Relaxed structures: BeCd3Te4

In BeCd3Te4, a fraction x of the Cd atoms was replaced by Mg. Every composition used one cell of 8 atoms with 3 of these sites, and the atoms and the lattice relaxed.

BeMgCd2Te4 (P-42m), relaxed in PBEsol:
{"group": "P-42m", "cell": {"a": 6.28, "c": 6.189}, "sites": [["Be", "1a", 0, 0, 0], ["Cd", "2f", 0, 0.5, 0.5], ["Mg", "1d", 0.5, 0.5, 0], ["Te", "4n", 0.2294, 0.2294, 0.775]]}

BeMg2CdTe4 (P-42m), relaxed in PBEsol:
{"group": "P-42m", "cell": {"a": 6.222, "c": 6.272}, "sites": [["Be", "1a", 0, 0, 0], ["Cd", "1d", 0.5, 0.5, 0], ["Mg", "2f", 0, 0.5, 0.5], ["Te", "4n", 0.227, 0.227, 0.2314]]}
